Relaxed point defects in AgCu2PS4 (Pmn21)

Each is one defect in a periodic cell, named by the atoms that it adds and removes. Nearby atoms may have rearranged, and its site needn't be the most stable one. Unless it was free, the lattice is the bulk crystal's, which may come from another functional.

P in place of one Ag atom (Ag7Cu16P9S32, charge +2), loosely relaxed in r2SCAN:
64
Lattice="7.6335 6.2673 -6.1762 7.6335 -6.2673 -6.1762 -7.6335 6.2673 -6.1762" pbc="T T T"
P 7.635 5.182 -15.283
S 5.959 4.207 -14.658
S 9.312 4.208 -14.659
S 3.811 7.676 -14.387
Ag 7.632 0.844 -12.405
P 3.922 1.124 -12.367
P 11.345 1.133 -12.362
Cu 1.903 4.191 -12.357
Cu 1.902 10.564 -12.447
P 0.01 0.945 -12.338
Cu 5.697 4.285 -12.334
Cu 9.568 4.288 -12.335
P 3.793 7.45 -12.325
S 3.78 5.433 -11.822
S 2.24 2.049 -11.563
S 5.57 2.089 -11.577
S 9.689 2.093 -11.581
S 2.105 8.412 -11.577
S 0.006 11.481 -11.631
S -0.003 4.836 -11.315
S 7.633 4.986 -11.309
Ag 3.876 -0.878 -9.308
Ag 11.401 -0.884 -9.311
Cu 5.756 1.916 -9.299
Cu 9.508 1.923 -9.304
Cu -1.906 1.985 -9.312
Cu 1.894 1.987 -9.318
Ag 3.772 5.353 -9.324
Cu -1.872 8.302 -9.311
Cu 1.87 8.303 -9.313
P 7.635 -1.222 -9.229
P 7.635 4.98 -9.238
P 0.001 5.076 -9.249
S 7.634 0.771 -8.681
S -0.003 0.908 -8.683
S 0 7.08 -8.731
S 5.95 -2.144 -8.459
S 9.321 -2.142 -8.455
S -1.676 4.142 -8.473
S 1.678 4.143 -8.471
S 5.926 4.108 -8.54
S 9.344 4.11 -8.537
S 3.814 1.417 -8.212
S -3.774 7.644 -8.242
S 3.772 7.651 -8.239
Cu 5.741 4.308 -6.275
Cu 5.725 -2.072 -6.189
Ag 7.629 0.888 -6.177
Ag 0.002 1.078 -6.165
Cu -1.895 4.225 -6.198
Cu 1.9 4.236 -6.194
P 3.841 1.189 -6.149
S 3.852 -0.828 -5.65
S -3.781 5.405 -5.642
S 3.788 5.412 -5.643
S 5.385 -4.208 -5.378
S 5.528 2.154 -5.398
S -2.166 2.092 -5.326
S 2.166 2.099 -5.329
S 0 4.826 -5.114
Ag 3.867 -0.92 -3.155
Cu -1.86 1.942 -3.04
Cu 1.858 1.947 -3.042
S 0.003 0.783 -2.306

P in place of one Cu atom (Ag8Cu15P9S32, charge +2), loosely relaxed in r2SCAN:
64
Lattice="7.6335 6.2673 -6.1762 7.6335 -6.2673 -6.1762 -7.6335 6.2673 -6.1762" pbc="T T T"
P 7.647 5.06 -15.408
S 5.981 4.146 -14.628
S 9.351 4.201 -14.63
S 3.789 7.624 -14.406
Cu 1.94 4.418 -12.457
Ag 7.588 0.944 -12.366
P 3.809 1.202 -12.424
Cu 5.703 4.296 -12.368
Ag 0.086 7.132 -12.416
Cu 1.905 10.545 -12.362
P 11.422 1.161 -12.34
Cu 9.557 4.274 -12.349
P 3.815 7.474 -12.332
S 2.082 2.202 -11.886
S 3.826 5.475 -11.785
S 5.447 2.143 -11.582
S 9.749 2.101 -11.572
S 2.131 8.4 -11.558
S -0.012 4.814 -11.338
S 7.63 4.853 -11.296
S 0.008 11.193 -11.287
P 7.611 -1.175 -9.287
Ag 11.469 -0.95 -9.313
Ag 3.832 -0.838 -9.328
Cu -1.966 2.018 -9.304
Cu 5.741 1.99 -9.33
Cu 9.514 1.995 -9.298
P -0.066 5.061 -9.304
Ag 3.864 5.321 -9.289
Cu -1.783 8.25 -9.262
Cu 1.926 8.312 -9.282
P 1.988 1.916 -9.211
P 7.633 5.075 -9.232
S 7.611 0.821 -8.737
S 0.094 7.016 -8.7
S -0.129 0.832 -8.585
S 5.921 -2.102 -8.515
S 9.292 -2.089 -8.521
S 9.301 4.137 -8.452
S -1.694 4.152 -8.472
S 1.724 4.038 -8.435
S 5.959 4.136 -8.45
S -3.752 7.632 -8.305
S 3.805 7.61 -8.232
S 3.877 1.411 -8.124
Cu 5.705 -2.014 -6.255
Ag 7.544 -5.342 -6.237
Cu 1.94 4.214 -6.164
Cu -1.976 4.315 -6.201
Cu 5.733 4.279 -6.174
Ag -0.018 0.924 -6.077
P 3.869 1.17 -5.971
S 3.841 -0.847 -5.617
S 3.813 5.423 -5.636
S -3.862 5.493 -5.641
S 5.465 -4.158 -5.396
S -2.156 2.158 -5.382
S 2.169 2.093 -5.305
S 5.587 2.111 -5.348
S -0.022 4.877 -5.174
Ag 3.756 -0.972 -3.12
Cu -1.923 2.003 -3.103
Cu 1.883 1.981 -3.046
S -0.025 0.813 -2.55

P in place of one Cu atom (Ag8Cu15P9S32, charge +1, atomic moments summing to 0.6 μB), loosely relaxed in r2SCAN:
64
Lattice="7.6335 6.2673 -6.1762 7.6335 -6.2673 -6.1762 -7.6335 6.2673 -6.1762" pbc="T T T"
P 7.549 4.936 -15.451
Ag 3.872 5.306 -15.429
S 5.918 3.96 -14.667
S 9.293 4.143 -14.663
S 3.764 7.647 -14.416
Ag 7.654 0.932 -12.388
P 3.776 1.135 -12.407
Cu 1.983 4.236 -12.386
Cu 5.71 4.211 -12.4
Cu 9.514 4.237 -12.382
P 3.823 7.437 -12.351
Cu 1.944 10.493 -12.4
Ag 0.009 0.853 -12.322
P 11.462 1.208 -12.32
S 3.847 5.432 -11.835
S 2.148 2.067 -11.631
S 5.475 2.063 -11.649
S 2.143 8.345 -11.564
S 9.772 2.1 -11.533
S 0.069 4.832 -11.289
S 7.619 4.886 -11.329
S -0.005 11.027 -11.342
Cu 5.626 1.969 -9.394
Ag 4.243 5.578 -9.393
Cu -1.998 8.142 -9.367
Ag 3.772 -0.855 -9.31
Cu -1.962 1.95 -9.311
Cu 9.444 1.994 -9.259
P 7.672 5.077 -9.261
Ag -3.642 5.171 -9.344
P 0.047 5.167 -9.254
Cu 1.859 8.274 -9.293
P 7.597 -1.163 -9.244
S -0.181 0.615 -8.746
S 7.532 0.845 -8.722
S -0.052 7.145 -8.737
P 1.77 2.431 -8.635
S 5.916 -2.093 -8.483
S 9.288 -2.073 -8.472
S 6.018 4.089 -8.483
S 9.364 4.17 -8.504
S -1.495 4.062 -8.435
S 1.937 4.651 -8.381
S 3.655 1.558 -8.274
S -3.889 7.509 -8.306
S 3.795 7.749 -8.197
Ag 0.006 0.92 -6.266
Cu 5.745 -1.965 -6.192
Ag 7.675 0.86 -6.222
Cu -1.926 4.267 -6.195
Cu 5.705 4.256 -6.236
Cu 1.977 4.353 -6.109
P 3.749 1.196 -6.049
S 3.788 -0.825 -5.705
S -3.82 5.415 -5.648
S 3.887 5.476 -5.588
S 5.515 -4.13 -5.395
S -2.131 2.105 -5.401
S 5.482 2.089 -5.443
S 2.093 2.141 -5.311
S -0.009 4.882 -5.128
Cu -1.902 1.974 -3.122
Cu 1.826 2.03 -3.038
S -0.029 0.796 -2.501

One Cu vacancy (Ag20Cu39P20S80, charge -1), relaxed in r2SCAN:
159
Lattice="15.2671 0 0 7.6335 -6.2673 -12.3524 7.6335 12.5347 -6.1762" pbc="T T T"
S 19.08 5.442 -17.979
S 26.714 5.433 -17.973
S 15.248 4.863 -17.48
S 22.897 4.876 -17.48
Cu 13.361 1.984 -15.46
Cu 17.166 2.013 -15.465
Cu 20.996 2.007 -15.465
Cu 24.803 1.997 -15.459
Ag 26.721 5.337 -15.46
Ag 19.057 5.444 -15.46
P 15.249 5.117 -15.413
P 22.889 5.096 -15.42
S 15.336 7.091 -14.957
S 15.27 0.836 -14.901
S 22.897 0.838 -14.896
S 22.886 7.108 -14.908
S 13.576 4.131 -14.65
S 16.935 4.158 -14.654
S 21.201 4.169 -14.659
S 24.568 4.156 -14.645
S 11.446 1.368 -14.388
S 19.081 1.38 -14.396
S 18.991 7.726 -14.367
S 26.732 7.657 -14.392
Ag 15.319 7.207 -12.47
Ag 15.27 -5.339 -12.387
Cu 13.342 -1.999 -12.369
Cu 17.186 -1.992 -12.37
Cu 20.991 -1.996 -12.359
Ag 15.261 0.924 -12.39
Ag 22.897 0.922 -12.384
Cu 13.348 4.273 -12.38
Cu 17.18 4.278 -12.382
Cu 20.981 4.274 -12.383
Cu 24.818 4.274 -12.374
Ag 22.898 7.193 -12.399
P 19.102 7.453 -12.362
Ag 23.001 -5.33 -12.343
P 11.434 -5.072 -12.338
P 19.101 -5.089 -12.322
Cu 9.553 -2.049 -12.334
P 11.45 1.162 -12.324
P 19.081 1.176 -12.333
P 11.46 7.442 -12.332
S 11.448 -0.841 -11.8
S 19.085 -0.835 -11.807
S 11.45 5.429 -11.806
S 19.089 5.435 -11.814
S 13.142 -4.163 -11.568
S 17.412 -4.156 -11.558
S 20.781 -4.165 -11.558
S 9.773 2.112 -11.557
S 13.128 2.113 -11.559
S 17.401 2.115 -11.563
S 20.758 2.116 -11.564
S 13.145 8.368 -11.568
S 20.78 8.381 -11.55
S 25.042 8.379 -11.566
S 9.834 -4.166 -11.501
S 17.426 8.381 -11.544
S 15.265 -1.383 -11.302
S 22.905 -1.366 -11.292
S 15.262 4.903 -11.312
S 22.899 4.881 -11.304
Cu 13.3 -4.314 -9.27
Cu 17.17 -4.282 -9.28
Cu 21.05 -4.308 -9.267
Ag 11.369 -0.983 -9.285
Ag 19.092 -0.936 -9.296
Cu 9.541 1.986 -9.281
Cu 13.365 1.994 -9.284
Cu 17.169 1.995 -9.289
Cu 20.994 1.999 -9.29
P 15.265 5.1 -9.253
Ag 11.456 5.339 -9.302
Ag 19.085 5.344 -9.318
Cu 9.539 8.268 -9.292
Cu 13.365 8.267 -9.292
Cu 17.178 8.258 -9.288
Cu 20.997 8.262 -9.283
P 7.654 -1.18 -9.216
P 15.254 -1.182 -9.239
P 22.901 5.095 -9.243
S 15.267 0.835 -8.719
S 7.621 0.853 -8.718
S 15.268 7.108 -8.718
S 22.905 7.106 -8.719
S 9.266 -2.17 -8.488
S 5.945 -2.116 -8.483
S 13.578 -2.124 -8.481
S 16.941 -2.117 -8.474
S 9.314 4.152 -8.475
S 13.59 4.153 -8.472
S 16.944 4.156 -8.481
S 21.221 4.159 -8.471
S 9.309 10.419 -8.466
S 13.593 10.418 -8.465
S 16.946 10.417 -8.47
S 21.221 10.418 -8.465
S 11.459 1.36 -8.218
S 19.083 1.382 -8.216
S 11.452 7.647 -8.217
S 19.086 7.644 -8.209
Cu 5.717 -2.001 -6.211
Cu 9.54 -2.007 -6.233
Cu 13.346 -1.997 -6.207
Cu 17.182 -1.992 -6.2
Ag 7.634 0.914 -6.212
Ag 15.264 0.918 -6.211
P 11.452 1.162 -6.155
P 19.083 1.171 -6.155
Cu 5.711 4.274 -6.198
Cu 9.552 4.273 -6.201
Cu 13.349 4.273 -6.199
Cu 17.181 4.271 -6.206
Ag 7.636 7.195 -6.208
Ag 15.266 7.187 -6.21
P 11.449 7.443 -6.153
Cu 17.184 10.545 -6.198
Cu 20.972 10.539 -6.194
Cu 9.55 10.556 -6.189
Cu 13.336 10.551 -6.192
P 19.083 7.435 -6.149
S 11.441 -0.845 -5.629
S 19.086 -0.841 -5.631
S 11.45 5.43 -5.627
S 19.077 5.423 -5.622
S 5.496 2.112 -5.389
S 9.774 2.11 -5.386
S 13.131 2.111 -5.383
S 17.402 2.11 -5.385
S 9.774 8.386 -5.386
S 13.129 8.382 -5.387
S 17.404 8.38 -5.381
S 20.759 8.375 -5.38
S 7.635 -1.394 -5.13
S 15.264 -1.384 -5.121
S 7.633 4.879 -5.128
S 15.267 4.878 -5.121
P 7.635 -1.178 -3.071
P 15.265 -1.171 -3.057
Ag 3.821 -0.943 -3.124
Ag 11.453 -0.933 -3.125
Cu 5.739 1.997 -3.115
Cu 9.542 1.994 -3.112
Cu 13.371 1.99 -3.106
Cu 17.175 1.991 -3.107
P 7.634 5.092 -3.064
P 15.271 5.089 -3.055
Ag 3.809 5.319 -3.112
Ag 11.456 5.332 -3.118
S 7.638 0.834 -2.547
S 15.271 0.836 -2.524
S 5.959 4.149 -2.292
S 9.312 4.15 -2.293
S 13.59 4.149 -2.286
S 16.94 4.143 -2.273
S 3.833 1.365 -2.064
S 11.455 1.378 -2.036
